Relaxed structures: I4/mmm Y2BiO2(001) on Pnma SrRuO3(010)

2 cells of Y2BiO2(001) on 1 of SrRuO3(010), with [110] along [100]; the film is strained by +2.1% and +1.5% in the plane and −1.0% along its normal. The learned potential PET-MAD placed the film on the substrate, for up to three pairs of terminations. DFT then relaxed up to 6 Å on each side of the interface, with the rest of the substrate held and the rest of the film rigid, and the same atoms of each slab alone.

The strained slab of I4/mmm Y2BiO2(001) alone (4 Bi, 8 O and 8 Y atoms), relaxed in r2SCAN+rVV10:
20
Lattice="5.5315 0 0 0 5.5681 0 0 0 24" pbc="T T F"
Y 0.21 2.768 6.527
Y 2.976 5.552 6.527
O 1.593 1.377 7.439
O 4.359 1.376 7.439
O 1.593 4.16 7.439
O 4.359 4.161 7.439
Y 2.976 2.768 8.65
Y 0.211 5.552 8.65
Bi 0.208 2.768 10.686
Bi 2.974 5.552 10.686
Y 2.971 2.767 12.874
Y 0.205 5.551 12.874
O 1.591 1.375 13.94
O 4.355 1.375 13.941
O 1.589 4.159 13.941
O 4.356 4.159 13.94
Y 0.207 2.767 15.023
Y 2.973 5.551 15.023
Bi 2.968 2.775 17.484
Bi 0.202 5.559 17.484
